Relaxed structures from a DFT study of interstitial H at the Ga core of the 30° Shockley partial in GaAs (F-43m)

They can include metastable forms and reference structures, such as a clean host or a free molecule. Learned potentials proposed many of the starting structures, and made any amorphous part.

The defect in the dipole's cell (As288Ga288H, charge +1), relaxed in r2SCAN:
577
Lattice="21.4436 -19.6645 0.9696 20.3312 19.6645 -0.8532 0 0 16.0337" pbc="T T T"
As 12.495 9.404 -0.359
Ga 28.722 10.223 -0.288
As 17.195 6.132 -0.184
As 24.149 6.123 -0.153
Ga 19.515 6.941 -0.152
Ga 26.453 6.94 -0.203
As 19.488 9.394 -0.165
As 26.425 9.389 -0.21
Ga 14.83 10.211 -0.234
Ga 21.804 10.207 -0.158
As 14.857 12.673 -0.206
Ga 24.114 13.478 -0.151
Ga 17.26 3.681 -0.119
Ga 24.213 3.672 -0.096
As 21.805 12.662 -0.123
Ga 17.189 13.484 -0.133
As 24.137 15.932 -0.076
Ga 22.027 0.4 0.043
As 17.253 15.941 -0.047
Ga 19.584 16.777 -0.021
As 12.97 -0.458 0.142
Ga 15.215 0.413 0.053
Ga 26.855 -2.864 0.244
Ga 12.988 -2.918 0.287
As 29.293 -6.942 0.405
As 31.647 -3.597 0.409
Ga 10.73 -6.305 0.469
Ga 31.623 -6.082 0.5
As 10.758 -3.896 0.476
As 8.392 -7.008 0.594
Ga 6.1 -2.901 0.719
Ga 34.005 -2.811 0.861
As 6.14 -0.427 0.858
Ga 3.902 0.443 0.965
As 41.225 -0.424 1.098
Ga 38.94 0.415 1.163
As 4.221 2.885 1.203
As 34.161 -0.366 1.275
Ga 6.583 3.685 1.267
As 6.637 6.143 1.37
Ga 34.491 3.758 1.509
As 34.529 6.196 1.537
Ga 8.982 6.926 1.558
Ga 11.329 10.247 1.619
As 11.428 2.808 1.683
As 32.193 3.001 1.682
As 13.69 6.128 1.721
Ga 29.9 7.009 1.68
As 29.889 9.444 1.696
As 9.582 -0.622 1.764
Ga 13.743 3.672 1.797
As 27.618 6.139 1.792
Ga 16.017 6.943 1.805
As 16.002 9.399 1.784
As 22.96 9.39 1.842
Ga 18.326 10.211 1.837
Ga 25.269 10.203 1.804
As 25.262 12.654 1.834
As 18.432 2.856 1.91
As 25.376 2.856 1.912
Ga 20.743 3.672 1.92
Ga 27.668 3.686 1.858
As 20.678 6.123 1.861
Ga 22.989 6.938 1.852
As 18.341 12.668 1.873
Ga 20.66 13.486 1.892
As 23.213 -0.422 2.05
As 30.043 -0.41 1.963
Ga 25.507 0.404 2.016
As 20.71 15.942 1.975
Ga 23.027 16.774 1.957
As 16.279 -0.416 2.113
Ga 11.766 0.395 2.075
Ga 18.576 0.408 2.068
As 18.734 -16.787 2.209
Ga 21.047 -15.955 2.175
As 21.042 -3.686 2.191
Ga 16.41 -2.868 2.217
Ga 23.353 -2.872 2.194
As 21.109 -13.501 2.251
Ga 16.502 -12.663 2.312
Ga 23.429 -12.684 2.262
As 16.504 -10.216 2.335
As 23.45 -10.228 2.29
Ga 18.813 -9.403 2.291
Ga 25.775 -9.417 2.334
As 18.79 -6.952 2.274
As 25.767 -6.96 2.308
Ga 21.102 -6.138 2.258
As 14.117 -3.703 2.307
As 28.049 -3.683 2.289
Ga 30.366 -2.827 2.327
Ga 14.157 -6.156 2.352
Ga 28.091 -6.141 2.38
Ga 9.556 -3.01 2.407
Ga 32.169 0.659 2.375
As 30.45 -10.262 2.485
Ga 11.876 -9.435 2.468
As 11.862 -6.995 2.496
As 32.794 -6.94 2.538
Ga 7.233 -6.2 2.613
As 7.25 -3.757 2.669
Ga 7.493 0.413 2.746
Ga 35.136 -6.155 2.755
As 35.193 -3.695 2.841
Ga 37.549 -2.891 2.935
As 2.835 -0.426 2.974
Ga 0.553 0.422 3.034
As 37.79 -0.436 3.145
Ga 35.51 0.371 3.239
As 7.796 2.826 3.26
As 35.619 2.859 3.458
Ga 10.17 3.584 3.609
As 10.164 6.069 3.595
Ga 33.378 6.997 3.56
As 12.495 9.401 3.65
Ga 31.079 3.854 3.691
As 31.05 6.267 3.68
Ga 12.493 6.927 3.7
Ga 28.732 10.231 3.719
As 14.927 2.853 3.845
As 28.839 2.864 3.843
As 17.19 6.125 3.826
Ga 26.458 6.953 3.801
As 19.489 9.393 3.844
As 26.43 9.402 3.798
Ga 14.827 10.215 3.775
As 14.849 12.678 3.802
As 21.914 2.854 3.934
Ga 17.253 3.671 3.894
Ga 24.213 3.674 3.909
As 24.156 6.127 3.854
Ga 19.511 6.938 3.858
Ga 21.806 10.21 3.851
As 21.816 12.667 3.884
Ga 17.181 13.485 3.88
Ga 24.13 13.487 3.857
As 24.181 15.946 3.93
Ga 22.056 0.404 4.044
Ga 28.907 0.385 3.981
As 17.237 15.942 3.971
Ga 19.565 16.774 3.993
As 19.764 -0.418 4.065
As 26.625 -0.423 4.057
Ga 15.058 0.409 4.087
As 22.187 -16.782 4.172
Ga 17.582 -15.958 4.229
Ga 24.516 -15.952 4.184
As 17.578 -3.69 4.218
As 24.529 -3.694 4.221
Ga 19.879 -2.869 4.186
As 12.733 -0.436 4.198
As 17.642 -13.501 4.297
As 24.586 -13.498 4.269
Ga 19.954 -12.681 4.263
Ga 26.918 -12.687 4.333
As 19.967 -10.225 4.292
Ga 22.283 -9.411 4.29
As 15.329 -6.961 4.34
As 22.266 -6.957 4.271
Ga 17.632 -6.141 4.28
Ga 24.586 -6.147 4.296
Ga 12.941 -2.884 4.3
Ga 26.843 -2.868 4.254
As 13.05 -10.235 4.438
As 26.951 -10.225 4.352
Ga 15.351 -9.408 4.351
As 29.298 -6.937 4.41
As 31.659 -3.587 4.4
Ga 29.285 -9.412 4.461
Ga 10.671 -6.139 4.487
Ga 31.628 -6.073 4.501
As 10.637 -3.661 4.5
As 8.383 -6.988 4.604
Ga 6.169 -2.903 4.722
Ga 34.04 -2.85 4.848
As 6.414 -0.439 4.818
Ga 4.089 0.416 4.939
Ga 32.253 0.654 4.861
As 41.158 -0.426 5.126
Ga 38.876 0.418 5.195
As 4.249 2.873 5.203
As 34.376 -0.432 5.264
Ga 6.598 3.675 5.261
As 6.647 6.137 5.366
Ga 34.512 3.763 5.477
As 34.538 6.2 5.541
As 32.231 2.98 5.635
Ga 8.987 6.926 5.559
Ga 11.329 10.249 5.625
As 11.385 2.784 5.714
As 13.677 6.111 5.734
Ga 29.896 7.017 5.704
As 29.888 9.45 5.713
Ga 13.723 3.648 5.815
Ga 27.661 3.69 5.823
As 27.614 6.144 5.798
Ga 16.009 6.934 5.813
As 15.998 9.393 5.79
Ga 18.324 10.207 5.845
Ga 25.267 10.199 5.814
As 25.256 12.648 5.85
As 30.241 -0.353 5.948
As 18.438 2.856 5.916
As 25.371 2.857 5.919
Ga 20.746 3.672 5.927
As 20.68 6.123 5.868
Ga 22.991 6.936 5.858
As 22.959 9.388 5.851
As 18.343 12.664 5.878
Ga 20.663 13.486 5.896
Ga 18.593 0.408 6.042
Ga 25.475 0.405 6.042
As 20.717 15.943 5.975
Ga 23.033 16.781 5.952
As 16.303 -0.421 6.061
As 23.19 -0.424 6.075
As 18.721 -16.785 6.217
Ga 21.038 -15.953 6.186
As 21.04 -3.687 6.206
Ga 16.412 -2.873 6.21
Ga 23.349 -2.874 6.205
As 21.104 -13.498 6.26
Ga 16.509 -12.66 6.316
Ga 23.425 -12.676 6.271
As 16.506 -10.213 6.347
As 23.451 -10.221 6.298
Ga 18.815 -9.402 6.302
Ga 25.778 -9.409 6.344
As 18.789 -6.951 6.288
As 25.775 -6.95 6.315
Ga 14.162 -6.159 6.345
Ga 21.1 -6.139 6.27
As 14.12 -3.708 6.285
As 28.072 -3.664 6.288
Ga 30.393 -2.788 6.313
Ga 11.626 0.383 6.272
Ga 11.876 -9.439 6.44
As 11.865 -7 6.436
Ga 28.103 -6.127 6.384
As 30.451 -10.262 6.49
As 32.791 -6.939 6.544
Ga 7.227 -6.213 6.636
Ga 9.523 -3.009 6.626
As 7.225 -3.774 6.716
Ga 35.132 -6.158 6.772
As 35.182 -3.697 6.866
As 2.868 -0.417 6.916
Ga 7.35 0.434 6.947
Ga 37.533 -2.884 6.955
Ga 0.578 0.422 6.994
As 37.724 -0.423 7.196
As 9.516 -0.615 7.255
Ga 35.445 0.45 7.293
As 7.759 2.852 7.288
As 35.611 2.904 7.466
Ga 10.149 3.602 7.631
Ga 31.068 3.76 7.645
As 10.155 6.081 7.606
Ga 33.374 7.004 7.56
As 31.067 6.201 7.672
Ga 12.489 6.93 7.708
As 12.495 9.404 7.656
Ga 28.722 10.223 7.733
As 28.809 2.891 7.835
As 17.195 6.132 7.833
Ga 26.453 6.941 7.81
As 26.425 9.39 7.808
Ga 14.829 10.211 7.783
As 14.856 12.673 7.81
Ga 28.971 0.447 7.889
As 14.948 2.851 7.852
As 21.911 2.851 7.945
Ga 17.26 3.681 7.899
Ga 24.213 3.672 7.917
As 24.149 6.123 7.865
Ga 19.515 6.941 7.865
As 19.488 9.394 7.853
Ga 21.804 10.207 7.859
As 21.805 12.662 7.894
Ga 17.188 13.485 7.885
Ga 24.115 13.478 7.867
As 24.137 15.932 7.941
As 26.687 -0.414 8.031
As 17.251 15.943 7.972
Ga 19.583 16.778 7.998
As 19.725 -0.416 8.083
Ga 15.214 0.413 8.07
Ga 22.026 0.4 8.064
As 22.193 -16.783 8.172
Ga 17.592 -15.952 8.241
Ga 24.523 -15.955 8.183
As 17.562 -3.685 8.229
As 24.54 -3.686 8.227
Ga 19.866 -2.867 8.196
As 12.969 -0.457 8.159
As 17.643 -13.497 8.307
As 24.588 -13.5 8.268
Ga 19.955 -12.678 8.274
Ga 26.923 -12.698 8.334
As 19.971 -10.224 8.301
Ga 22.287 -9.408 8.3
As 22.273 -6.954 8.279
Ga 17.621 -6.138 8.29
Ga 24.593 -6.142 8.302
Ga 12.988 -2.918 8.305
Ga 26.858 -2.863 8.251
As 13.029 -10.214 8.445
As 26.951 -10.233 8.358
Ga 15.34 -9.407 8.359
As 15.314 -6.957 8.352
As 29.293 -6.942 8.418
As 31.639 -3.599 8.405
Ga 29.284 -9.418 8.468
Ga 10.73 -6.305 8.487
Ga 31.623 -6.085 8.511
As 10.758 -3.896 8.494
As 8.392 -7.008 8.614
Ga 6.1 -2.901 8.737
Ga 33.995 -2.855 8.862
As 6.14 -0.427 8.876
Ga 3.902 0.443 8.983
As 41.217 -0.423 9.12
Ga 38.929 0.416 9.182
As 4.221 2.885 9.221
As 34.225 -0.4 9.265
Ga 6.582 3.685 9.284
As 6.637 6.143 9.386
Ga 34.519 3.767 9.501
As 34.532 6.202 9.546
Ga 8.982 6.926 9.575
Ga 11.328 10.245 9.635
As 11.427 2.808 9.7
As 32.199 3.05 9.665
As 13.689 6.129 9.738
Ga 29.907 6.995 9.693
As 29.893 9.434 9.714
As 9.582 -0.622 9.781
Ga 13.743 3.673 9.814
As 27.62 6.14 9.808
Ga 16.017 6.944 9.822
As 16.001 9.4 9.801
Ga 25.269 10.203 9.821
Ga 32.155 0.663 9.938
As 18.432 2.856 9.927
As 25.378 2.856 9.926
Ga 20.743 3.672 9.937
Ga 27.667 3.688 9.856
As 20.678 6.123 9.878
Ga 22.989 6.938 9.869
As 22.96 9.389 9.859
Ga 18.326 10.211 9.854
As 18.34 12.668 9.89
As 25.263 12.653 9.852
Ga 20.66 13.486 9.909
As 30.024 -0.431 9.953
Ga 25.519 0.405 10.028
As 20.71 15.942 9.993
Ga 23.027 16.774 9.975
As 16.278 -0.416 10.13
As 23.221 -0.421 10.068
Ga 11.766 0.395 10.092
Ga 18.575 0.408 10.086
As 18.731 -16.786 10.224
Ga 21.047 -15.955 10.192
As 21.045 -3.685 10.208
Ga 16.41 -2.868 10.234
Ga 23.356 -2.871 10.21
As 21.108 -13.501 10.267
Ga 16.507 -12.661 10.325
Ga 23.429 -12.684 10.278
As 23.451 -10.227 10.306
Ga 18.815 -9.402 10.307
As 18.791 -6.951 10.291
As 25.768 -6.958 10.324
Ga 21.103 -6.137 10.274
As 14.117 -3.704 10.324
As 28.052 -3.683 10.302
Ga 30.378 -2.853 10.338
As 16.505 -10.214 10.35
Ga 25.776 -9.416 10.35
Ga 14.157 -6.157 10.369
Ga 28.094 -6.143 10.395
Ga 9.556 -3.01 10.425
As 30.449 -10.262 10.501
Ga 11.877 -9.439 10.483
As 11.862 -6.998 10.513
As 32.793 -6.941 10.553
Ga 7.233 -6.2 10.632
As 7.251 -3.757 10.687
Ga 35.135 -6.16 10.773
Ga 7.494 0.414 10.763
As 35.188 -3.697 10.858
Ga 37.544 -2.889 10.953
As 2.832 -0.425 10.992
Ga 0.55 0.422 11.052
As 37.76 -0.43 11.166
Ga 35.485 0.409 11.272
As 7.797 2.826 11.277
As 35.614 2.881 11.475
H 32.206 0.66 11.636
Ga 10.171 3.584 11.626
As 10.164 6.07 11.612
Ga 33.383 6.99 11.576
Ga 31.065 3.823 11.705
As 31.058 6.242 11.696
Ga 12.493 6.927 11.717
As 12.495 9.402 11.667
Ga 28.735 10.226 11.736
As 17.189 6.125 11.842
Ga 26.459 6.951 11.817
As 26.431 9.4 11.815
Ga 14.827 10.215 11.793
As 14.848 12.68 11.822
As 14.927 2.853 11.862
As 28.826 2.871 11.858
Ga 17.252 3.671 11.911
Ga 24.214 3.674 11.925
As 24.156 6.126 11.871
Ga 19.51 6.938 11.875
As 19.489 9.393 11.86
Ga 21.806 10.21 11.867
As 21.816 12.667 11.901
Ga 17.18 13.486 11.896
Ga 24.13 13.487 11.874
As 24.181 15.946 11.947
Ga 28.925 0.409 11.982
As 21.916 2.853 11.95
As 17.234 15.944 11.987
Ga 19.563 16.775 12.01
As 19.767 -0.418 12.081
As 26.648 -0.423 12.072
Ga 15.057 0.409 12.104
Ga 22.059 0.403 12.06
As 22.186 -16.782 12.19
Ga 17.59 -15.955 12.247
Ga 24.516 -15.952 12.201
As 17.578 -3.69 12.234
As 24.534 -3.691 12.238
Ga 19.879 -2.869 12.202
As 12.733 -0.436 12.215
As 17.642 -13.498 12.315
As 24.585 -13.498 12.286
Ga 19.955 -12.679 12.28
Ga 26.917 -12.688 12.35
As 19.967 -10.224 12.309
Ga 22.285 -9.409 12.307
As 22.268 -6.955 12.288
Ga 17.632 -6.142 12.296
Ga 24.588 -6.146 12.313
Ga 12.941 -2.885 12.316
Ga 26.851 -2.871 12.272
As 26.95 -10.226 12.369
Ga 15.351 -9.411 12.367
As 15.328 -6.964 12.357
As 29.296 -6.939 12.428
As 31.654 -3.596 12.424
As 13.05 -10.241 12.454
Ga 29.285 -9.415 12.478
Ga 10.671 -6.141 12.504
Ga 31.628 -6.086 12.521
As 10.637 -3.662 12.517
As 8.384 -6.992 12.621
Ga 6.17 -2.902 12.739
As 6.415 -0.439 12.834
Ga 34.03 -2.874 12.872
Ga 4.09 0.416 12.955
As 41.148 -0.424 13.141
Ga 38.863 0.419 13.215
As 4.249 2.873 13.219
As 34.387 -0.445 13.303
Ga 32.258 0.657 13.33
Ga 6.598 3.675 13.278
As 6.647 6.137 13.383
Ga 34.536 3.773 13.514
As 34.538 6.207 13.565
Ga 8.987 6.926 13.576
Ga 11.328 10.248 13.643
As 11.386 2.784 13.731
As 32.231 3.037 13.688
Ga 29.901 7.003 13.723
As 29.891 9.439 13.728
Ga 13.723 3.648 13.832
As 13.677 6.112 13.751
As 27.615 6.142 13.816
Ga 16.009 6.934 13.83
As 15.998 9.393 13.807
Ga 25.267 10.198 13.83
As 18.438 2.856 13.932
As 25.37 2.855 13.936
Ga 20.747 3.671 13.943
Ga 27.658 3.691 13.856
As 20.68 6.123 13.885
Ga 22.991 6.936 13.875
As 22.959 9.387 13.867
Ga 18.324 10.207 13.861
As 25.257 12.647 13.866
As 18.343 12.664 13.894
Ga 20.663 13.486 13.912
As 30.173 -0.39 13.994
As 20.717 15.943 13.99
Ga 23.033 16.781 13.967
As 16.303 -0.422 14.077
As 23.197 -0.423 14.089
Ga 18.593 0.407 14.058
Ga 25.485 0.404 14.06
As 18.718 -16.784 14.237
Ga 21.037 -15.953 14.203
As 21.041 -3.687 14.222
Ga 16.411 -2.873 14.227
Ga 23.351 -2.873 14.222
As 21.103 -13.498 14.278
Ga 16.512 -12.658 14.337
Ga 23.424 -12.676 14.288
As 23.451 -10.221 14.315
Ga 18.816 -9.401 14.319
As 18.789 -6.951 14.305
As 25.774 -6.951 14.333
Ga 21.101 -6.139 14.287
As 14.119 -3.71 14.301
As 28.069 -3.668 14.312
Ga 11.626 0.383 14.289
As 16.506 -10.212 14.365
Ga 25.778 -9.411 14.361
Ga 14.162 -6.161 14.362
Ga 28.102 -6.133 14.405
Ga 30.402 -2.833 14.359
As 30.451 -10.262 14.508
Ga 11.877 -9.443 14.457
As 11.865 -7.003 14.453
As 32.791 -6.939 14.567
Ga 9.523 -3.009 14.642
Ga 7.227 -6.213 14.65
As 7.225 -3.774 14.732
Ga 35.131 -6.157 14.793
As 35.177 -3.695 14.896
As 2.868 -0.416 14.929
Ga 37.53 -2.884 14.973
Ga 0.579 0.422 15.006
Ga 7.351 0.434 14.963
As 37.716 -0.422 15.218
As 9.516 -0.616 15.272
As 7.759 2.853 15.305
Ga 35.436 0.449 15.368
As 35.61 2.906 15.505
Ga 10.149 3.602 15.648
As 10.155 6.081 15.623
Ga 33.373 7.005 15.59
Ga 31.063 3.762 15.73
As 31.066 6.203 15.702
Ga 12.489 6.93 15.726
As 14.948 2.851 15.868
As 28.805 2.89 15.863
Ga 28.964 0.448 15.97
As 21.911 2.851 15.961
As 19.726 -0.416 16.097
As 26.681 -0.416 16.056
As 22.193 -16.783 16.188
Ga 24.523 -15.955 16.199
As 17.562 -3.685 16.245
As 24.538 -3.687 16.245
Ga 19.866 -2.867 16.212
Ga 17.59 -15.951 16.265
As 17.642 -13.496 16.328
As 24.588 -13.5 16.285
Ga 19.955 -12.678 16.292
As 19.97 -10.224 16.318
Ga 22.287 -9.409 16.317
As 22.272 -6.954 16.297
Ga 17.621 -6.138 16.307
Ga 24.591 -6.142 16.321
Ga 26.923 -12.698 16.351
As 26.951 -10.233 16.375
Ga 15.34 -9.407 16.378
As 15.313 -6.957 16.369
As 13.029 -10.214 16.464
Ga 29.284 -9.418 16.486
